Relaxed structures from a DFT study of Ru substituting for Al at the coincidence interface of RuAl(110) with Si-terminated 3C-SiC(111)

They can include metastable forms and reference structures, such as a clean host or a free molecule. Learned potentials proposed many of the starting structures, and made any amorphous part.

A slab (Al77C80Ru79Si80, net moment 24.5 μB), relaxed in r2SCAN with the first 66 atoms held:
316
Lattice="-8.9482 8.4365 0 -5.9655 -12.6547 0 0 0 33.66" pbc="T T F"
Si -3.815 -3.89 14.043
Si -0.074 -0.059 14.044
Si -10.504 2.497 14.022
Si -5.266 -9.76 14.102
Si -7.515 -7.658 14.121
Si -4.512 -6.818 14.068
Si -9.772 -5.571 14.098
Si -6.78 -4.674 14.054
Si -11.979 -3.455 14.092
Si -9.026 -2.583 14.074
Si -6.049 -1.75 14.074
Si -3.044 -0.958 14.117
Si -11.249 -0.465 14.066
Si -8.294 0.38 14.081
Si -5.274 1.254 14.079
Si -2.323 2.077 14.072
Si -7.533 3.328 14.097
Si -4.564 4.195 14.066
Si -9.776 5.386 14.07
Si -6.815 6.277 14.053
C -4.012 -8.504 14.644
C -8.513 -4.281 14.636
C -10.742 -2.168 14.622
C -6.299 4.602 14.642
C -7.003 -9.369 14.675
C -9.242 -7.257 14.709
C -3.278 -5.556 14.661
C -11.516 -5.171 14.701
C -5.529 -3.414 14.696
C -2.553 -2.675 14.686
C -7.768 -1.312 14.749
C -4.812 -0.457 14.726
C -10.011 0.809 14.672
C -7.011 1.589 14.706
C -4.04 2.533 14.726
C -9.258 3.713 14.658
C -8.579 6.693 14.696
C -6.235 -6.356 14.803
C -13.73 -3.068 14.751
C -1.851 0.372 14.762
Ru -6.372 -0.106 16.366
Ru -6.388 -4.475 16.504
Ru -9.369 -4.341 16.546
Ru -3.488 -0.151 16.487
Ru -0.463 -0.214 16.475
Ru -9.481 -8.559 16.567
Ru -6.478 -8.618 16.611
Ru -12.351 -4.352 16.628
Ru -3.326 -4.41 16.563
Ru -9.439 -0.077 16.608
Al -11.008 1.851 16.601
Al -7.975 -6.51 16.725
Al -10.937 -6.439 16.668
Al -4.968 -2.362 16.663
Al -13.923 -2.303 16.742
Al -2.024 -2.256 16.685
Al -10.909 -2.214 16.676
Al -7.884 -2.237 16.699
Ru -12.575 -0.149 16.739
Al -7.847 1.945 16.654
Al -4.851 2.02 16.721
Ru -6.439 4.141 16.685
Al -7.944 6.161 16.658
Al -7.885 -10.7 16.758
Al -4.991 -6.472 16.762
Ru -9.382 3.953 16.754
Si -5.339 -9.698 6.505
Si -7.563 -7.614 6.516
Si -4.584 -6.766 6.507
Si -9.771 -5.515 6.517
Si -6.808 -4.664 6.516
Si -3.834 -3.817 6.505
Si -9.021 -2.558 6.513
Si -6.063 -1.708 6.511
Si -3.092 -0.867 6.513
Si -11.297 -0.417 6.504
Si -0.132 -0.043 6.511
Si -8.303 0.399 6.507
Si -5.321 1.244 6.514
Si -2.345 2.087 6.516
Si -10.545 2.509 6.502
Si -7.563 3.347 6.508
Si -4.578 4.192 6.517
Si -9.808 5.454 6.508
Si -6.838 6.282 6.512
Si -12.038 -3.396 6.849
C -7.061 -9.309 7.135
C -4.078 -8.465 7.126
C -9.296 -7.202 7.139
C -6.314 -6.358 7.133
C -3.33 -5.513 7.117
C -11.532 -5.1 7.099
C -8.545 -4.248 7.138
C -5.564 -3.402 7.128
C -13.779 -2.98 7.09
C -2.586 -2.559 7.127
C -10.779 -2.133 7.092
C -7.797 -1.292 7.132
C -4.819 -0.448 7.133
C -1.842 0.394 7.137
C -10.038 0.814 7.122
C -7.056 1.657 7.125
C -4.072 2.503 7.138
C -9.296 3.764 7.121
C -6.312 4.609 7.13
C -8.556 6.716 7.133
Si -7.054 -9.308 9.035
Si -4.073 -8.467 9.031
Si -9.286 -7.206 9.04
Si -6.306 -6.364 9.035
Si -3.326 -5.519 9.017
Si -8.535 -4.254 9.042
Si -5.557 -3.409 9.027
Si -2.583 -2.568 9.027
Si -7.787 -1.298 9.031
Si -4.814 -0.454 9.033
Si -1.84 0.385 9.037
Si -10.036 0.813 9.023
Si -7.051 1.653 9.026
Si -4.067 2.498 9.039
Si -9.293 3.756 9.022
Si -6.313 4.6 9.03
Si -8.556 6.705 9.037
Si -11.527 -5.102 9.064
Si -13.775 -2.983 9.058
Si -10.773 -2.138 9.061
C -6.554 -11.006 9.648
C -11.027 -6.79 9.648
C -5.057 -5.104 9.64
C -13.269 -4.681 9.646
C -2.077 -4.261 9.637
C -12.514 -1.73 9.645
C -9.524 -0.883 9.638
C -11.771 1.224 9.636
C -8.784 2.065 9.641
C -5.802 2.912 9.648
C -8.044 5.014 9.648
C -8.781 -8.896 9.663
C -5.802 -8.059 9.658
C -8.041 -5.947 9.661
C -10.274 -3.838 9.659
C -7.288 -2.992 9.652
C -4.312 -2.146 9.653
C -1.337 -1.307 9.658
C -6.544 -0.036 9.657
C -3.565 0.803 9.663
Si -5.049 -5.112 11.534
Si -2.075 -4.268 11.533
Si -9.524 -0.886 11.546
Si -11.764 1.212 11.536
Si -8.776 2.057 11.541
Si -5.797 2.916 11.547
Si -6.544 -11.003 11.556
Si -8.778 -8.89 11.567
Si -5.79 -8.066 11.566
Si -11.028 -6.793 11.555
Si -8.032 -5.955 11.563
Si -13.264 -4.684 11.552
Si -10.27 -3.842 11.575
Si -7.284 -2.996 11.551
Si -4.31 -2.155 11.552
Si -12.502 -1.735 11.561
Si -1.335 -1.32 11.559
Si -6.542 -0.034 11.559
Si -3.561 0.801 11.564
Si -8.044 5.002 11.55
C -3.81 -3.849 12.146
C -11.251 -0.473 12.144
C -10.515 2.471 12.134
C -5.283 -9.769 12.176
C -7.514 -7.635 12.196
C -4.548 -6.798 12.164
C -9.773 -5.543 12.182
C -6.776 -4.695 12.16
C -12.014 -3.436 12.172
C -9.008 -2.576 12.165
C -6.039 -1.73 12.176
C -3.068 -0.897 12.2
C -0.092 -0.046 12.161
C -8.276 0.367 12.166
C -5.286 1.23 12.178
C -2.311 2.06 12.175
C -7.527 3.307 12.17
C -4.55 4.178 12.154
C -9.775 5.424 12.16
C -6.808 6.278 12.154
Ru -6.447 -10.723 18.742
Al -7.957 -8.583 18.71
Ru -12.399 -6.477 18.741
Ru -3.459 -6.505 18.741
Ru -9.441 -6.448 18.729
Al -13.895 -4.377 18.743
Al -7.914 -4.361 18.679
Al -4.936 -4.379 18.679
Ru -9.409 -2.261 18.696
Ru -6.423 -2.258 18.671
Ru -12.407 -2.236 18.724
Ru -3.475 -2.236 18.699
Al -10.872 -0.155 18.744
Al -4.962 -0.153 18.698
Al -1.944 -0.173 18.733
Al -7.914 -0.147 18.703
Ru -3.437 1.927 18.74
Ru -9.438 1.999 18.666
Ru -6.421 1.953 18.692
Al -4.9 4.068 18.75
Ru -9.423 6.151 18.678
Al -5.022 -8.594 18.826
Ru -6.462 -6.479 18.767
Al -10.939 -4.347 18.76
Al -10.988 4.08 18.793
Al -7.886 4.074 18.832
Ru -9.411 -8.598 20.847
Al -10.908 -6.478 20.849
Ru -9.415 -4.361 20.836
Ru -6.439 -4.363 20.814
Ru -3.486 -4.369 20.843
Al -13.889 -2.261 20.835
Al -10.907 -2.256 20.83
Al -7.925 -2.255 20.815
Al -4.954 -2.253 20.827
Al -1.97 -2.264 20.823
Ru -6.442 -0.151 20.814
Ru -3.461 -0.154 20.841
Ru -0.469 -0.159 20.841
Ru -9.411 -0.141 20.823
Al -10.905 1.962 20.831
Al -7.937 1.965 20.814
Al -4.955 1.951 20.827
Al -7.935 6.167 20.833
Al -7.929 -10.716 20.855
Ru -6.471 -8.603 20.874
Al -7.95 -6.473 20.855
Al -4.957 -6.488 20.857
Ru -12.41 -4.375 20.853
Ru -12.399 -0.146 20.855
Ru -9.432 4.069 20.85
Ru -6.418 4.061 20.859
Al -10.91 -4.366 22.946
Al -7.928 -4.372 22.939
Al -4.962 -4.372 22.949
Ru -9.42 -2.258 22.946
Ru -6.445 -2.259 22.944
Al -10.908 -0.151 22.941
Al -4.951 -0.154 22.942
Al -7.927 -0.147 22.936
Ru -9.42 1.959 22.948
Al -10.92 4.069 22.944
Al -7.928 4.065 22.944
Ru -6.444 -10.702 22.967
Al -7.941 -8.589 22.978
Al -4.953 -8.587 22.954
Ru -12.407 -6.478 22.953
Ru -9.428 -6.479 22.97
Ru -6.443 -6.483 22.967
Ru -3.453 -6.478 22.954
Al -13.902 -4.372 22.955
Ru -12.411 -2.26 22.954
Ru -3.465 -2.261 22.954
Al -1.969 -0.157 22.952
Ru -6.432 1.956 22.95
Ru -3.455 1.954 22.961
Al -4.938 4.068 22.958
Ru -9.423 6.176 22.957
Ru -12.414 -4.362 25.043
Ru -9.423 -4.365 25.042
Ru -6.446 -4.373 25.046
Ru -3.455 -4.366 25.042
Al -1.966 -2.271 25.047
Ru -9.422 -0.153 25.037
Ru -6.436 -0.159 25.039
Ru -12.41 -0.144 25.042
Ru -9.42 4.063 25.041
Ru -6.432 4.06 25.044
Ru -7.934 -10.7 25.13
Ru -9.43 -8.576 25.076
Ru -6.438 -8.574 25.074
Al -10.939 -6.456 25.065
Al -7.936 -6.47 25.059
Al -4.929 -6.455 25.057
Al -13.893 -2.256 25.069
Al -10.907 -2.257 25.053
Al -7.932 -2.262 25.052
Al -4.975 -2.286 25.052
Ru -3.462 -0.17 25.064
Ru -0.475 -0.166 25.067
Al -4.954 1.95 25.065
Al -10.911 1.959 25.054
Al -7.936 1.952 25.051
Al -7.91 6.154 25.06
Al -4.914 -8.582 27.147
Ru -9.421 -6.5 27.144
Ru -6.439 -6.494 27.142
Al -13.872 -4.373 27.147
Al -10.908 -4.378 27.129
Al -7.936 -4.386 27.127
Al -4.948 -4.371 27.129
Ru -12.387 -2.264 27.148
Ru -3.461 -2.244 27.135
Al -10.908 -0.157 27.123
Al -7.936 -0.15 27.122
Al -4.984 -0.159 27.142
Ru -6.46 1.956 27.146
Al -10.912 4.082 27.12
Al -7.939 4.075 27.128
Ru -9.43 6.198 27.136
Ru -6.391 -10.694 27.191
Al -7.932 -8.619 27.18
Ru -12.409 -6.48 27.168
Ru -3.445 -6.472 27.155
Ru -9.414 -2.266 27.154
Ru -6.45 -2.271 27.157
Al -1.969 -0.119 27.174
Ru -9.43 1.962 27.151
Ru -3.51 1.955 27.192
Al -4.979 4.07 27.152

A slab (Al77C80Ru79Si80, net moment 25 μB), relaxed in r2SCAN with the first 66 atoms held:
316
Lattice="-8.9482 8.4365 0 -5.9655 -12.6547 0 0 0 33.66" pbc="T T F"
Si -3.815 -3.89 14.043
Si -0.074 -0.059 14.044
Si -10.504 2.497 14.022
Si -5.266 -9.76 14.102
Si -7.515 -7.658 14.121
Si -4.512 -6.818 14.068
Si -9.772 -5.571 14.098
Si -6.78 -4.674 14.054
Si -11.979 -3.455 14.092
Si -9.026 -2.583 14.074
Si -6.049 -1.75 14.074
Si -3.044 -0.958 14.117
Si -11.249 -0.465 14.066
Si -8.294 0.38 14.081
Si -5.274 1.254 14.079
Si -2.323 2.077 14.072
Si -7.533 3.328 14.097
Si -4.564 4.195 14.066
Si -9.776 5.386 14.07
Si -6.815 6.277 14.053
C -4.012 -8.504 14.644
C -8.513 -4.281 14.636
C -10.742 -2.168 14.622
C -6.299 4.602 14.642
C -7.003 -9.369 14.675
C -9.242 -7.257 14.709
C -3.278 -5.556 14.661
C -11.516 -5.171 14.701
C -5.529 -3.414 14.696
C -2.553 -2.675 14.686
C -7.768 -1.312 14.749
C -4.812 -0.457 14.726
C -10.011 0.809 14.672
C -7.011 1.589 14.706
C -4.04 2.533 14.726
C -9.258 3.713 14.658
C -8.579 6.693 14.696
C -6.235 -6.356 14.803
C -13.73 -3.068 14.751
C -1.851 0.372 14.762
Ru -6.372 -0.106 16.366
Ru -6.388 -4.475 16.504
Ru -9.369 -4.341 16.546
Ru -3.488 -0.151 16.487
Ru -0.463 -0.214 16.475
Ru -9.481 -8.559 16.567
Ru -6.478 -8.618 16.611
Ru -12.351 -4.352 16.628
Ru -3.326 -4.41 16.563
Ru -9.439 -0.077 16.608
Al -11.008 1.851 16.601
Al -7.975 -6.51 16.725
Al -10.937 -6.439 16.668
Al -4.968 -2.362 16.663
Al -13.923 -2.303 16.742
Al -2.024 -2.256 16.685
Al -10.909 -2.214 16.676
Al -7.884 -2.237 16.699
Ru -12.575 -0.149 16.739
Al -7.847 1.945 16.654
Al -4.851 2.02 16.721
Ru -6.439 4.141 16.685
Al -7.944 6.161 16.658
Al -7.885 -10.7 16.758
Al -4.991 -6.472 16.762
Ru -9.382 3.953 16.754
Si -5.339 -9.698 6.505
Si -7.563 -7.614 6.516
Si -4.584 -6.766 6.507
Si -9.772 -5.516 6.517
Si -6.808 -4.664 6.516
Si -3.834 -3.817 6.506
Si -9.021 -2.558 6.513
Si -6.063 -1.708 6.511
Si -3.092 -0.867 6.513
Si -11.297 -0.418 6.505
Si -0.132 -0.043 6.512
Si -8.303 0.399 6.507
Si -5.321 1.244 6.514
Si -2.345 2.087 6.516
Si -10.546 2.509 6.502
Si -7.563 3.347 6.508
Si -4.578 4.192 6.517
Si -9.808 5.454 6.509
Si -6.838 6.282 6.512
Si -12.039 -3.396 6.847
C -7.061 -9.309 7.135
C -4.078 -8.465 7.126
C -9.296 -7.202 7.14
C -6.314 -6.358 7.133
C -3.33 -5.513 7.117
C -11.532 -5.1 7.099
C -8.546 -4.248 7.138
C -5.564 -3.402 7.128
C -13.78 -2.98 7.09
C -2.586 -2.559 7.128
C -10.779 -2.133 7.092
C -7.798 -1.292 7.132
C -4.82 -0.448 7.133
C -1.842 0.394 7.137
C -10.039 0.814 7.122
C -7.056 1.657 7.125
C -4.073 2.503 7.138
C -9.296 3.764 7.121
C -6.313 4.609 7.13
C -8.556 6.716 7.133
Si -7.054 -9.308 9.035
Si -4.073 -8.467 9.031
Si -9.287 -7.206 9.04
Si -6.307 -6.364 9.034
Si -3.326 -5.519 9.017
Si -8.535 -4.254 9.042
Si -5.557 -3.409 9.028
Si -2.584 -2.568 9.027
Si -7.788 -1.298 9.031
Si -4.814 -0.454 9.033
Si -1.84 0.385 9.037
Si -10.036 0.813 9.023
Si -7.051 1.653 9.026
Si -4.067 2.498 9.039
Si -9.293 3.756 9.022
Si -6.313 4.6 9.03
Si -8.556 6.705 9.037
Si -11.528 -5.102 9.063
Si -13.775 -2.983 9.058
Si -10.773 -2.138 9.061
C -6.554 -11.006 9.648
C -11.027 -6.79 9.648
C -5.057 -5.105 9.64
C -13.269 -4.681 9.646
C -2.077 -4.261 9.637
C -12.514 -1.731 9.645
C -9.525 -0.883 9.638
C -11.771 1.224 9.636
C -8.784 2.065 9.641
C -5.802 2.912 9.648
C -8.045 5.014 9.648
C -8.781 -8.896 9.663
C -5.802 -8.059 9.659
C -8.041 -5.947 9.661
C -10.275 -3.838 9.659
C -7.288 -2.992 9.653
C -4.313 -2.146 9.653
C -1.337 -1.307 9.658
C -6.545 -0.036 9.657
C -3.565 0.803 9.663
Si -5.049 -5.112 11.534
Si -2.075 -4.268 11.533
Si -9.524 -0.886 11.546
Si -11.764 1.212 11.536
Si -8.777 2.057 11.541
Si -5.798 2.916 11.547
Si -6.544 -11.003 11.555
Si -8.778 -8.89 11.567
Si -5.791 -8.066 11.566
Si -11.029 -6.793 11.555
Si -8.032 -5.955 11.563
Si -13.264 -4.684 11.552
Si -10.27 -3.843 11.575
Si -7.284 -2.996 11.551
Si -4.31 -2.155 11.552
Si -12.502 -1.735 11.56
Si -1.335 -1.32 11.558
Si -6.543 -0.034 11.559
Si -3.561 0.801 11.564
Si -8.044 5.002 11.55
C -3.81 -3.849 12.146
C -11.251 -0.473 12.144
C -10.515 2.471 12.134
C -5.283 -9.77 12.176
C -7.514 -7.635 12.196
C -4.548 -6.798 12.164
C -9.774 -5.544 12.182
C -6.777 -4.695 12.16
C -12.014 -3.436 12.172
C -9.008 -2.576 12.166
C -6.039 -1.73 12.176
C -3.068 -0.897 12.201
C -0.092 -0.046 12.161
C -8.276 0.367 12.166
C -5.286 1.23 12.178
C -2.311 2.06 12.175
C -7.527 3.307 12.17
C -4.55 4.178 12.154
C -9.775 5.424 12.16
C -6.808 6.278 12.154
Ru -6.446 -10.722 18.743
Al -7.959 -8.584 18.706
Ru -12.399 -6.478 18.739
Ru -3.459 -6.506 18.742
Ru -9.441 -6.445 18.728
Al -13.894 -4.378 18.743
Al -7.914 -4.359 18.68
Al -4.936 -4.378 18.681
Ru -9.408 -2.261 18.697
Ru -6.423 -2.258 18.671
Ru -12.409 -2.236 18.726
Ru -3.475 -2.239 18.697
Al -10.873 -0.157 18.746
Al -4.963 -0.154 18.697
Al -1.945 -0.173 18.729
Al -7.914 -0.147 18.705
Ru -3.438 1.927 18.741
Ru -9.438 1.997 18.668
Ru -6.419 1.952 18.694
Al -4.901 4.068 18.75
Ru -9.423 6.147 18.676
Al -5.018 -8.594 18.822
Ru -6.463 -6.477 18.767
Al -10.94 -4.346 18.761
Al -10.991 4.077 18.789
Al -7.885 4.071 18.831
Ru -9.411 -8.59 20.842
Ru -9.416 -4.36 20.837
Ru -6.439 -4.363 20.814
Ru -3.483 -4.371 20.845
Al -13.898 -2.262 20.848
Al -10.908 -2.255 20.831
Al -7.924 -2.254 20.818
Al -4.956 -2.255 20.826
Al -1.972 -2.265 20.821
Ru -3.461 -0.16 20.836
Ru -0.471 -0.167 20.834
Ru -9.412 -0.141 20.826
Ru -6.44 -0.149 20.816
Al -10.91 1.958 20.834
Al -7.938 1.963 20.813
Al -4.945 1.952 20.844
Ru -9.439 4.065 20.843
Al -7.933 6.164 20.831
Al -7.928 -10.715 20.857
Ru -6.467 -8.595 20.863
Al -10.912 -6.476 20.852
Al -7.949 -6.471 20.853
Al -4.951 -6.485 20.858
Ru -12.41 -4.374 20.853
Ru -12.404 -0.147 20.858
Ru -6.417 4.059 20.86
Al -10.911 -4.372 22.943
Al -7.928 -4.367 22.942
Ru -9.422 -2.258 22.949
Al -10.91 -0.151 22.946
Al -1.97 -0.152 22.942
Al -7.927 -0.15 22.938
Al -4.95 -0.149 22.937
Ru -9.425 1.954 22.949
Al -7.952 4.066 22.926
Ru -9.432 6.174 22.947
Ru -6.434 -10.705 22.961
Al -7.921 -8.59 22.952
Al -4.96 -8.588 22.961
Ru -12.412 -6.493 22.961
Ru -9.42 -6.488 22.968
Ru -6.442 -6.475 22.96
Ru -3.456 -6.479 22.966
Al -13.9 -4.378 22.951
Al -4.959 -4.372 22.952
Ru -12.405 -2.259 22.958
Ru -6.44 -2.259 22.95
Ru -3.461 -2.266 22.951
Ru -6.447 1.97 22.955
Ru -3.455 1.968 22.962
Al -10.915 4.064 22.954
Al -4.939 4.068 22.963
Al -7.926 -10.705 25.043
Al -10.919 -6.461 25.038
Ru -12.41 -4.363 25.046
Ru -9.425 -4.365 25.045
Ru -6.443 -4.367 25.047
Ru -3.45 -4.377 25.045
Ru -9.423 -0.157 25.04
Ru -6.438 -0.158 25.042
Ru -3.455 -0.16 25.045
Ru -0.479 -0.153 25.048
Ru -12.413 -0.144 25.046
Al -7.939 1.944 25.041
Al -4.948 1.937 25.033
Al -7.942 6.183 25.036
Ru -9.435 -8.588 25.101
Ru -6.471 -8.587 25.068
Al -7.926 -6.468 25.052
Al -4.961 -6.481 25.072
Al -13.907 -2.251 25.07
Al -10.92 -2.255 25.063
Al -7.931 -2.261 25.062
Al -4.943 -2.269 25.061
Al -1.959 -2.273 25.062
Al -10.903 1.959 25.069
Ru -9.393 4.063 25.058
Ru -6.433 4.064 25.09
Al -4.964 -8.577 27.141
Ru -12.413 -6.475 27.135
Ru -9.442 -6.468 27.141
Al -10.928 -4.35 27.125
Al -4.948 -4.382 27.129
Al -13.913 -4.328 27.134
Al -7.934 -4.339 27.137
Al -7.932 -0.188 27.13
Al -4.938 -0.174 27.124
Al -1.954 -0.19 27.135
Al -10.913 -0.143 27.126
Ru -6.429 1.942 27.133
Ru -3.459 1.953 27.136
Al -10.897 4.057 27.134
Ru -6.491 -10.682 27.164
Al -7.967 -8.573 27.211
Ru -6.479 -6.471 27.168
Ru -3.455 -6.48 27.158
Ru -9.437 -2.257 27.157
Ru -6.427 -2.268 27.156
Ru -3.445 -2.278 27.157
Ru -12.419 -2.243 27.16
Ru -9.383 1.95 27.159
Al -7.901 4.052 27.201
Ru -4.958 4.065 27.159
Ru -9.374 6.165 27.157
